Relaxed surfaces of CaNd3Ru4O12 (Pm)

Miller indices refer to the conventional cell with roughly a = 5.8 Å, b = 7.7 Å, c = 5.4 Å, beta = 90.1°. A slab's termination, or an adsorbate's site, needn't be the most stable one. Unless it was free, the lattice is the bulk crystal's, which may come from another functional.

A (010) slab (2 Ca, 6 Nd, 24 O and 8 Ru atoms, net moment 7.9 μB), relaxed in r2SCAN with the first 14 atoms held:
40
Lattice="5.3255 0 0 0.0067 5.8419 0 0 0 29.3908" pbc="T T F"
O 1.007 1.161 13.137
O 1.677 4.068 13.17
Ru 2.665 0.002 13.565
Ru 5.323 2.91 13.561
O 3.637 1.783 13.889
O 4.346 4.706 13.928
Ca 5.201 0.418 15.463
O 0.523 2.727 15.463
Nd 2.812 3.353 15.463
O 2.126 5.696 15.463
O 3.637 1.783 17.036
O 4.346 4.706 16.998
Ru 2.665 0.002 17.361
Ru 5.323 2.91 17.365
O 0.33 2.689 7.608
O 2.226 5.614 7.674
Ca 0.044 0.449 8.025
Nd 2.516 3.332 7.957
O 3.59 1.796 9.319
O 4.379 4.7 9.28
Ru 2.68 0.004 9.629
Ru 5.301 2.923 9.614
O 0.97 1.163 10.036
O 1.707 4.071 10.027
O 3.177 0.151 11.602
Nd 2.532 2.473 11.63
O 4.803 3.091 11.596
Nd 0.126 5.411 11.627
O 1.661 4.076 17.732
O 1.033 1.178 17.769
O 3.223 0.206 19.289
O 4.758 3.135 19.28
Nd 0.169 5.479 19.336
Nd 2.489 2.554 19.369
O 1.2 1.187 20.796
O 1.43 4.115 20.782
Ru 5.117 2.715 21.216
Ru 2.843 5.639 21.218
O 4.047 4.248 21.635
O 3.906 1.333 21.659

A (100) slab (2 Ca, 6 Nd, 24 O and 8 Ru atoms, net moment 14 μB), relaxed in r2SCAN with the first 16 atoms held:
40
Lattice="5.3255 0 0 0 7.7029 0 0 0 26.582" pbc="T T F"
Nd 0.141 3.851 11.394
O 2.126 0 11.673
Ru 2.672 1.898 11.822
Ru 2.672 5.805 11.822
O 3.187 3.851 11.961
Ca 5.207 0 12.237
O 1.013 2.325 12.98
O 1.013 5.377 12.98
O 3.643 1.573 13.602
O 3.643 6.129 13.602
Nd 2.538 3.851 14.306
O 0.53 0 14.547
Ru 0.004 1.902 14.729
Ru 0.004 5.801 14.729
O 4.825 3.851 14.897
Nd 2.819 0 15.172
O 3.409 1.764 7.879
O 3.409 5.939 7.879
Nd 2.409 3.851 8.455
O 0.186 0 8.713
Ru 5.014 1.853 8.953
Ru 5.014 5.849 8.953
O 4.623 3.851 9.1
Nd 2.538 0 9.204
O 1.59 2.295 10.056
O 1.59 5.408 10.056
O 4.384 1.593 10.822
O 4.384 6.11 10.822
O 1.647 2.278 15.817
O 1.647 5.425 15.817
O 4.343 1.56 16.551
O 4.343 6.143 16.551
Nd 0.207 3.851 17.3
O 2.351 0 17.56
Ru 2.728 1.942 17.74
Ru 2.728 5.76 17.74
O 3.231 3.851 17.789
Ca 0.143 0 17.995
O 1.095 2.108 18.636
O 1.095 5.595 18.636

A (101) slab (3 Ca, 9 Nd, 36 O and 12 Ru atoms, net moment 23 μB), relaxed in r2SCAN with the first 20 atoms held:
60
Lattice="7.7029 0 0 0 7.9004 0 0 0 26.2635" pbc="T T F"
O 0 0.805 11.698
O 2.325 6.99 11.755
O 5.377 6.99 11.755
O 3.851 4.553 11.926
Ru 1.898 1.063 12.202
Ru 5.805 1.063 12.202
Ru 1.902 5.017 12.186
Ru 5.801 5.017 12.186
O 0 5.506 12.452
O 3.851 1.306 12.676
O 1.535 3.032 12.673
O 6.168 3.032 12.673
Nd 3.851 7.036 13.775
Nd 3.851 3.26 13.98
O 1.573 0.4 14.118
O 6.129 0.4 14.118
O 2.293 5.292 14.209
O 5.41 5.292 14.209
Ca 0 2.462 14.356
Nd 0 6.585 14.566
O 0 5.023 7.885
O 3.851 1.034 8.024
O 2.189 3.259 7.977
O 5.514 3.259 7.977
Ru 1.902 1.3 8.12
Ru 5.801 1.3 8.12
Ru 1.876 5.222 8.136
Ru 5.827 5.222 8.136
O 0 1.55 8.416
O 3.851 5.435 8.562
O 1.731 7.198 8.568
O 5.972 7.198 8.568
Nd 3.851 3.339 9.78
Nd 3.851 7.409 9.883
Ca 0 6.793 10.202
O 2.272 1.611 10.337
O 5.43 1.611 10.337
O 1.575 4.699 10.286
O 6.128 4.699 10.286
Nd 0 2.911 10.362
O 2.38 2.67 15.735
O 5.323 2.67 15.735
O 0 4.397 15.673
O 3.851 0.157 15.876
Ru 1.924 0.7 16.154
Ru 5.779 0.7 16.154
Ru 1.929 4.626 16.177
Ru 5.774 4.626 16.177
O 0 1.255 16.305
O 1.568 6.603 16.703
O 6.135 6.603 16.703
O 3.851 4.909 16.785
Nd 3.851 2.688 17.701
Nd 3.851 7.001 17.823
Ca 0 5.674 18.025
Nd 0 2.25 18.222
O 1.584 3.989 18.162
O 6.119 3.989 18.162
O 2.255 0.94 18.251
O 5.448 0.94 18.251

A (001) slab (2 Ca, 6 Nd, 24 O and 8 Ru atoms, net moment 18 μB), relaxed in r2SCAN with the first 16 atoms held:
40
Lattice="5.8419 0 0 0 7.7029 0 0 0 25.5037" pbc="T T F"
O 3.084 3.851 10.902
Ca 0.424 0 11.287
Ru 2.916 1.902 11.407
Ru 2.916 5.801 11.407
Nd 5.423 3.851 11.548
O 2.734 0 11.933
O 1.168 2.325 12.418
O 1.168 5.377 12.418
O 4.077 2.293 13.086
O 4.077 5.41 13.086
O 5.704 0 13.532
Nd 2.496 3.851 13.941
Ru 0.012 1.898 14.078
Ru 0.012 5.805 14.078
Nd 3.362 0 14.221
O 0.152 3.851 14.593
O 4.152 2.15 7.905
O 4.152 5.553 7.905
O 5.802 0 8.272
Ru 0.048 1.917 8.671
Nd 2.738 3.851 8.66
Ru 0.048 5.785 8.671
Nd 3.473 0 8.961
O 0.317 3.851 9.159
O 1.781 1.592 9.673
O 1.781 6.111 9.673
O 4.69 1.53 10.536
O 4.69 6.173 10.536
O 1.786 1.608 14.939
O 1.786 6.094 14.939
O 4.693 1.56 15.809
O 4.693 6.143 15.809
O 3.251 3.851 16.368
Ca 0.472 0 16.659
Ru 2.92 1.915 16.819
Nd 5.649 3.851 16.832
Ru 2.92 5.788 16.819
O 2.796 0 17.107
O 1.229 2.173 17.597
O 1.229 5.53 17.597

A (10-1) slab (3 Ca, 9 Nd, 36 O and 12 Ru atoms, net moment 13.4 μB), relaxed in r2SCAN with the first 20 atoms held:
60
Lattice="7.7029 0 0 0 7.9095 0 0 0 26.2419" pbc="T T F"
Ca 0 0.505 11.693
Nd 0 4.267 11.884
O 2.325 7.102 12.028
O 5.377 7.102 12.028
O 1.535 2.233 12.105
O 6.168 2.233 12.105
Nd 3.851 5.095 12.261
Nd 3.851 0.952 12.453
O 3.851 3.117 13.551
O 1.573 4.87 13.551
O 6.129 4.87 13.551
O 0 7.318 13.731
Ru 1.902 2.901 14.037
Ru 5.801 2.901 14.037
Ru 1.898 6.84 14.034
Ru 5.805 6.84 14.034
O 3.851 6.39 14.321
O 2.293 0.912 14.497
O 5.41 0.912 14.497
O 0 2.681 14.549
O 2.286 2.713 8.036
O 5.417 2.713 8.036
Ca 0 4.104 7.975
O 1.588 5.843 8.044
O 6.115 5.843 8.044
Nd 0 7.523 8.16
Nd 3.851 0.892 8.416
Nd 3.851 4.492 8.534
O 3.851 6.698 9.438
O 1.588 0.527 9.556
O 6.115 0.527 9.556
O 0 3.062 9.84
Ru 1.906 2.514 10.088
Ru 5.797 2.514 10.088
Ru 1.921 6.457 10.073
Ru 5.781 6.457 10.073
O 3.851 1.978 10.359
O 2.35 4.492 10.51
O 5.353 4.492 10.51
O 0 6.281 10.668
Ca 0 4.764 15.705
Nd 0 0.732 15.898
O 2.234 3.573 15.904
O 5.469 3.573 15.904
O 1.486 6.517 15.996
O 6.217 6.517 15.996
Nd 3.851 1.423 16.292
Nd 3.851 5.21 16.45
O 1.73 1.232 17.415
O 5.973 1.232 17.415
O 3.851 7.32 17.502
Ru 1.854 3.302 17.861
Ru 5.849 3.302 17.861
O 0 3.433 17.925
Ru 1.84 7.08 17.883
Ru 5.863 7.08 17.883
O 3.851 3.089 17.985
O 2.174 5.211 18.311
O 5.529 5.211 18.311
O 0 7.101 18.295

A (12-1) slab (4 Ca, 12 Nd, 48 O and 16 Ru atoms, net moment 19.8 μB), relaxed in r2SCAN with the first 32 atoms held:
80
Lattice="7.9095 0 0 0.729 11.01 0 0 0 26.1152" pbc="T T F"
O 3.768 5.43 11.098
Ca 3.815 2.846 11.426
O 7.358 0.417 11.602
Nd 7.962 2.71 11.559
Ru 1.798 5.312 11.667
Ru 5.737 5.313 11.673
O 4.136 10.249 11.749
Ru 2.147 10.85 11.706
Ru 6.118 10.856 11.707
Nd 3.543 7.946 11.823
Nd 7.686 7.808 11.957
O 7.726 5.257 12.273
O 5.522 7.024 12.725
O 2.086 3.626 12.81
O 1.536 9.179 12.75
O 4.911 1.39 12.851
O 5.126 4.234 13.322
O 2.249 6.474 13.264
O 1.638 0.806 13.423
O 6.406 9.677 13.369
O 7.358 2.619 13.85
Ca 7.405 0.035 14.178
Nd 4.372 10.909 14.311
Ru 1.418 2.502 14.425
Ru 5.389 2.501 14.419
O 3.768 8.617 14.353
O 7.726 7.438 14.501
Ru 1.798 8.045 14.459
Ru 5.737 8.04 14.458
Nd 7.134 5.135 14.574
Nd 3.367 4.998 14.709
O 3.407 2.447 15.025
O 2.1 0.992 7.905
O 2.26 6.314 7.937
O 6.16 4.289 8
O 5.924 9.768 7.974
O 8.056 8.121 8.388
Ca 8.054 5.572 8.667
Nd 4.229 5.512 8.836
Ru 2.019 7.934 8.914
Ru 6.11 8.083 8.858
Ru 1.805 2.452 8.985
Ru 5.744 2.757 9
O 3.743 3.201 8.989
O 7.692 2.032 9.1
Nd 7.895 10.723 9.073
Nd 4.124 10.606 9.221
O 4.079 8.043 9.425
O 5.198 0.978 9.941
O 1.943 9.766 9.938
O 1.297 4.146 10.041
O 6.348 6.445 10.003
O 1.54 7.014 10.628
O 6.67 9.342 10.578
O 2.133 1.454 10.675
O 5.933 3.548 10.784
O 1.208 4.253 15.401
O 5.129 6.41 15.4
O 5.746 0.832 15.52
O 1.145 9.48 15.52
O 0.893 1.364 16.101
O 5.882 3.661 16.069
O 2.032 6.847 16.137
O 5.96 9.016 16.23
O 3.856 10.835 16.676
Ca 3.835 8.117 16.929
O 7.461 5.717 17.093
Nd 7.917 8.039 17.078
Ru 1.843 10.632 17.144
Ru 5.881 10.843 17.133
O 3.466 4.604 17.162
Ru 1.466 5.049 17.193
Nd 2.981 2.294 17.318
Ru 5.432 5.319 17.302
Nd 7.075 2.229 17.437
O 7.786 10.73 17.695
O 1.998 9.023 18.07
O 4.961 1.49 18.183
O 1.055 3.431 18.209
O 5.209 6.841 18.248

A (121) slab (4 Ca, 12 Nd, 48 O and 16 Ru atoms, net moment 28 μB), relaxed in r2SCAN with the first 32 atoms held:
80
Lattice="7.9004 0 0 -0.7298 11.0164 0 0 0 26.1659" pbc="T T F"
O 0.181 2.669 11.117
Nd 0.135 0.158 11.439
Nd 3.911 0.011 11.582
Ru 6.108 2.649 11.735
Ru 2.153 2.657 11.721
Ru 1.793 8.118 11.695
Ru 5.739 8.132 11.687
O 3.766 8.736 11.689
Ca 0.393 5.251 11.845
O -0.176 7.527 11.765
Nd 4.171 5.101 11.991
O 4.139 2.566 12.324
O 6.366 4.336 12.739
O 2.455 6.521 12.803
O 1.879 0.938 12.856
O 6.203 9.681 12.899
O 6.77 1.505 13.307
O 1.664 3.797 13.267
O 5.464 6.959 13.381
O 1.549 9.145 13.424
O 3.766 10.87 13.87
Nd 3.72 8.359 14.192
Nd -0.404 8.212 14.335
Ru 2.153 5.317 14.441
Ru 6.108 5.303 14.448
O 0.181 5.921 14.442
O 4.139 4.712 14.519
Ru 1.793 10.85 14.488
Ru 5.739 10.858 14.474
Ca 4.708 2.436 14.598
Nd 0.586 2.286 14.745
O -0.176 10.767 15.077
O 1.093 9.418 7.872
O 5.706 1.759 7.96
O 1.68 3.725 7.969
O 5.951 7.16 7.989
O 3.833 5.385 8.426
Nd 3.825 2.946 8.689
Ru 1.46 10.933 8.828
Nd 7.599 2.936 8.865
Ru 6.097 0.125 8.958
O 0.208 0.606 8.991
Ru 1.922 5.375 8.989
Ru 5.736 5.591 8.96
O 3.48 10.469 9.019
Ca 4.001 8.179 9.121
Nd -0.131 8.025 9.232
O -0.121 5.449 9.463
O 2.072 7.15 9.966
O 5.988 9.371 10.026
O 2.662 1.502 10.09
O 5.494 3.804 10.117
O 2.464 4.334 10.604
O 5.136 6.643 10.57
O 1.151 9.745 10.708
O 5.874 0.91 10.753
O 2.774 1.589 15.398
O 6.744 3.722 15.475
O 5.455 9.2 15.532
O 2.752 6.78 15.582
O 5.956 0.965 16.092
O 2.364 9.641 16.11
O 1.93 4.115 16.156
O 5.858 6.335 16.257
O 0.12 7.97 16.749
Nd 0.122 5.432 16.981
Nd 3.912 5.317 17.099
O 0.528 1.906 17.196
Ru 2.515 2.274 17.201
O 4.384 2.989 17.224
Ru 6.399 2.555 17.318
Ru 2.103 7.984 17.276
Ru 6.036 8.063 17.34
Ca 0.251 10.607 17.357
Nd 4.105 10.492 17.48
O 4.07 8.053 17.747
O 2.946 0.711 18.178
O 1.978 6.296 18.161
O 6.243 9.714 18.227
O 6.672 4.097 18.287

A (021) slab (4 Ca, 12 Nd, 48 O and 16 Ru atoms, net moment 16 μB), relaxed in r2SCAN with the first 38 atoms held:
80
Lattice="5.8419 0 0 -0.0123 13.1446 0 0 0 29.5171" pbc="T T F"
O 5.692 11.626 12.099
O 4.705 8.926 12.157
Nd 2.49 4.722 12.339
Ru 2.916 1.318 12.395
Ru 2.91 7.918 12.433
Nd 3.35 11.068 12.502
O 0.146 4.194 12.72
O 1.162 6.851 12.682
O 4.07 6.329 13.1
O 1.168 0.747 13.33
O 4.077 0.187 13.695
O 3.084 2.87 13.678
Ca 0.418 9.13 13.904
Ru 0.005 5.756 14.002
Ru -0.001 12.296 13.956
Nd 5.423 2.346 14.057
O 2.728 8.607 14.282
O 1.781 11.32 14.262
O 4.705 10.725 14.644
O 1.787 5.161 14.833
O 5.698 7.311 15.22
O 4.711 4.611 15.278
Nd 2.496 0.407 15.459
Ru 2.91 10.148 15.515
Ru 2.916 3.603 15.553
Nd 3.356 6.753 15.623
O 1.168 2.535 15.803
O 0.14 13.023 15.841
O 4.077 2.014 16.221
O 1.162 9.576 16.451
O 4.07 9.016 16.816
O 3.078 11.699 16.799
Ca 0.424 4.814 17.025
Ru 0.012 1.441 17.122
Ru 0.005 7.98 17.077
Nd 5.417 11.176 17.177
O 2.734 4.291 17.403
O 1.787 7.005 17.382
Ru 0.125 1.073 8.286
O 1.913 0.722 8.453
O 4.366 0.296 8.575
O 5.633 2.845 8.879
Ru 2.937 12.384 9.335
Nd 2.428 9.142 9.447
Nd 3.294 2.523 9.475
O 0.16 8.535 9.605
O 1.206 11.223 9.573
O 4 10.736 10.062
O 1.086 4.936 10.298
O 4.118 4.499 10.526
O 3.105 7.294 10.577
Ru 5.823 3.491 10.795
Ru 5.801 10.11 10.797
Nd 5.389 6.684 10.919
Ca 0.452 0.263 10.964
O 1.733 2.424 11.134
O 2.674 12.897 11.227
O 4.642 1.906 11.383
O 1.759 9.496 11.681
O 4.689 6.38 17.782
O 1.751 0.838 18.068
O 5.662 3.013 18.269
O 4.667 0.36 18.395
Nd 3.382 2.523 18.647
Nd 2.459 9.236 18.618
Ru 2.861 5.791 18.719
Ru 2.888 12.404 18.727
O 0.171 8.582 18.935
O 1.221 11.379 18.946
O 4.006 10.962 19.203
O 1.126 5.125 19.493
O 4.102 4.602 19.901
O 3.085 7.342 19.908
Ca 0.366 0.128 20.038
Nd 5.356 6.693 20.016
Ru 0.09 3.469 20.179
O 2.646 13.015 20.62
O 4.848 1.961 20.984
O 1.486 2.445 21.019
Ru 3.062 1.595 21.264

A (30-1) slab (6 Ca, 18 Nd, 72 O and 24 Ru atoms, net moment 38 μB), relaxed in r2SCAN with the first 53 atoms held:
120
Lattice="7.7029 0 0 0 17.0175 0 0 0 27.0971" pbc="T T F"
O 0 3.062 11.416
O 3.851 1.966 11.51
Ru 1.898 2.498 11.464
Ru 5.805 2.498 11.464
Ru 1.902 11.019 11.474
Ru 5.801 11.019 11.474
O 2.325 15.673 11.635
O 5.377 15.673 11.635
O 0 10.588 11.826
Ca 0 16.991 11.944
Nd 0 8.224 12.024
O 1.573 12.99 11.954
O 6.129 12.99 11.954
Nd 3.851 8.784 12.741
Nd 3.851 0.02 12.825
O 2.293 4.042 12.791
O 5.41 4.042 12.791
O 3.851 6.434 12.971
O 1.535 1.316 13.108
O 6.168 1.316 13.108
O 0 15.077 13.245
Ru 1.902 6.017 13.302
Ru 5.801 6.017 13.302
O 3.851 13.982 13.338
Ru 1.898 14.514 13.292
Ru 5.805 14.514 13.292
O 2.325 10.672 13.463
O 5.377 10.672 13.463
O 0 5.586 13.654
O 1.573 7.988 13.782
O 6.129 7.988 13.782
Ca 0 11.99 13.773
Nd 0 3.222 13.853
Nd 3.851 3.782 14.569
O 2.293 16.057 14.619
O 5.41 16.057 14.619
Nd 3.851 12.035 14.653
O 3.851 1.432 14.799
O 1.535 13.332 14.936
O 6.168 13.332 14.936
Ru 1.902 1.015 15.13
Ru 5.801 1.015 15.13
Ru 1.898 9.512 15.121
Ru 5.805 9.512 15.121
O 0 10.075 15.073
O 3.851 8.98 15.166
O 2.325 5.67 15.291
O 5.377 5.67 15.291
O 0 0.584 15.482
O 1.573 2.986 15.61
O 6.129 2.986 15.61
Ca 0 6.988 15.601
Nd 0 15.237 15.681
O 0 12.771 7.773
O 3.851 12.143 8.03
O 2.092 8.693 8.144
O 5.611 8.693 8.144
Ru 1.925 12.608 8.108
Ru 5.778 12.608 8.108
Ca 0 9.776 8.456
Nd 3.851 9.956 9.124
O 3.851 16.586 9.141
Nd 3.851 1.924 9.209
O 2.156 14.22 9.229
O 5.547 14.22 9.229
O 1.555 11.259 9.474
O 6.148 11.259 9.474
Ru 1.921 16.202 9.5
Ru 5.782 16.202 9.5
O 3.851 6.957 9.639
Ru 1.943 7.447 9.551
Ru 5.76 7.447 9.551
O 0 7.9 9.643
O 2.306 3.647 9.832
O 5.397 3.647 9.832
O 0 15.787 9.844
O 1.718 1.006 10.133
O 5.985 1.006 10.133
Ca 0 4.86 10.178
Nd 0 13.468 10.243
Nd 3.851 13.849 10.871
Nd 3.851 5.026 10.981
O 2.295 9.104 11.007
O 5.408 9.104 11.007
O 3.851 11.451 11.078
O 1.572 6.315 11.23
O 6.131 6.315 11.23
O 2.307 11.076 16.437
O 5.396 11.076 16.437
Nd 3.851 6.972 16.467
Nd 3.851 15.905 16.508
O 3.851 13.49 16.565
O 1.492 8.297 16.715
O 6.211 8.297 16.715
O 3.851 3.975 16.94
O 0 5.092 16.874
Ru 1.861 13.13 16.924
Ru 5.842 13.13 16.924
Ru 1.897 4.505 16.956
Ru 5.806 4.505 16.956
O 2.371 0.768 17.093
O 5.332 0.768 17.093
O 0 12.637 17.32
Ca 0 2.004 17.405
O 1.722 14.926 17.379
O 5.981 14.926 17.379
Nd 0 10.27 17.563
Nd 3.851 2.175 18.182
O 2.151 6.068 18.221
O 5.552 6.068 18.221
Nd 3.851 10.68 18.216
O 3.851 8.439 18.263
O 1.56 3.329 18.613
O 6.143 3.329 18.613
Ru 1.851 7.999 18.655
Ru 5.852 7.999 18.655
Nd 0 5.107 19.124
O 1.761 9.882 19.098
O 5.942 9.882 19.098
O 0 7.531 19.202

A (11-1) slab (3 Ca, 9 Nd, 36 O and 12 Ru atoms, net moment 17 μB), relaxed in r2SCAN with the first 23 atoms held:
60
Lattice="7.9095 0 0 -3.5903 8.649 0 0 0 26.5057" pbc="T T F"
O 5.839 0.617 11.263
O -0.551 2.995 11.614
O 2.086 6.421 11.74
Ru 1.418 2.481 11.897
Ru 5.389 2.487 11.897
O -2.783 7.16 12.031
O 3.407 1.925 12.129
O 4.911 4.315 12.49
Nd -0.776 8.414 12.932
O -0.551 5.798 13.045
Nd 3.367 8.326 13.103
O 1.638 3.943 13.218
O 0.807 1.229 13.419
Ru 1.418 5.87 13.627
Ru 5.389 5.867 13.623
O 5.677 1.898 13.847
O 1.202 7.827 14.081
Ca -0.505 3.453 14.178
O 3.407 6.008 14.214
Nd 3.643 3.366 14.348
O -2.07 7.477 14.766
O 3.039 1.206 15.117
O 5.677 4.632 15.243
O 1.584 2.192 8.117
O 3.617 4.237 8.168
Ru 1.65 4.048 8.532
Ru 5.441 4.274 8.563
O 5.217 0.368 8.663
O -0.427 3.894 8.718
O 1.497 5.99 9.078
Nd 7.225 1.588 9.336
Nd 3.325 1.461 9.526
O 3.768 7.647 9.525
O 5.188 2.871 9.907
O -2.095 5.683 9.859
Ru 1.827 7.673 10.041
Ru -2.316 7.615 10.123
O 2.128 3.635 10.406
O 1.186 0.931 10.615
O -0.217 7.812 10.611
Ca 3.719 5.282 10.743
Nd -0.002 5.218 10.818
Ru 1.066 0.688 15.372
Ru 5.029 0.679 15.453
O 0.775 5.43 15.607
O 7.004 0.133 15.759
O 0.524 2.493 15.913
Nd 2.8 6.591 16.408
O 3.072 4.021 16.575
Nd -1.037 6.736 16.701
O 5.244 2.17 16.903
O 0.907 8.126 17.006
Ru 5.095 4.209 17.083
Ru 1.073 4.197 17.186
O 1.325 0.172 17.328
Ca 3.025 1.678 17.458
O 4.76 6.038 17.554
Nd -0.498 1.693 17.732
O -0.894 4.347 17.698
O 1.352 2.896 18.546

A (111) slab (3 Ca, 9 Nd, 36 O and 12 Ru atoms, net moment 16.9 μB), relaxed in r2SCAN with the first 23 atoms held:
60
Lattice="7.9004 0 0 3.5853 8.6511 0 0 0 26.5563" pbc="T T F"
O 3.185 1.895 11.266
O 8.454 5.32 11.394
O 6.933 7.723 11.784
Ca 9.023 3.188 12.194
O 0.91 0.508 12.326
Nd 4.901 3.092 12.381
O 10.18 7.381 12.452
O 3.185 4.697 12.699
Ru 2.883 0.689 12.902
Ru 6.838 0.686 12.918
O 6.194 5.296 13.106
O 7.095 2.605 13.334
Nd 4.45 6.881 13.43
O 4.869 0.794 13.503
Nd 8.226 6.788 13.613
O 2.394 2.262 14.005
O 8.811 4.65 14.443
O 6.194 8.072 14.526
Ru 2.883 4.077 14.634
Ru 6.838 4.066 14.646
O 7.5 0.102 14.773
O 4.869 3.528 14.901
O 3.348 5.93 15.29
O 6.728 3.661 7.957
O 4.515 2.086 8.828
Ca 4.916 4.927 8.822
O 2.228 0.555 8.978
Nd 8.421 4.868 9.079
O 6.748 6.441 9.2
Ru 6.439 2.372 9.314
Ru 2.611 2.357 9.445
O 9.858 7.059 9.514
O 2.828 4.373 9.614
Nd 7.944 8.486 9.835
O 8.479 2.592 9.963
Nd 3.863 8.639 10.141
O 5.965 4.075 10.588
O 4.507 6.466 10.808
O 6.156 1.165 10.943
Ru 2.551 5.872 11.079
Ru 6.463 5.88 11.153
Ca 5.426 1.346 15.744
Nd 1.286 1.269 15.883
O 6.591 5.52 16.019
O 7.463 2.874 16.071
O 8.757 7.268 16.06
O 2.622 3.503 16.522
Ru 10.779 7.483 16.523
Ru 6.796 7.475 16.555
O 3.436 0.772 16.804
O 4.901 7.55 16.951
Nd 8.745 4.911 17.074
Nd 4.666 4.832 17.181
O 6.923 0.438 17.495
O 2.759 6.057 17.866
O 4.993 2.598 18.043
Ru 7.059 2.289 18.198
Ru 3.129 2.053 18.269
O 1.235 2.024 18.384
O 7.141 4.093 18.576
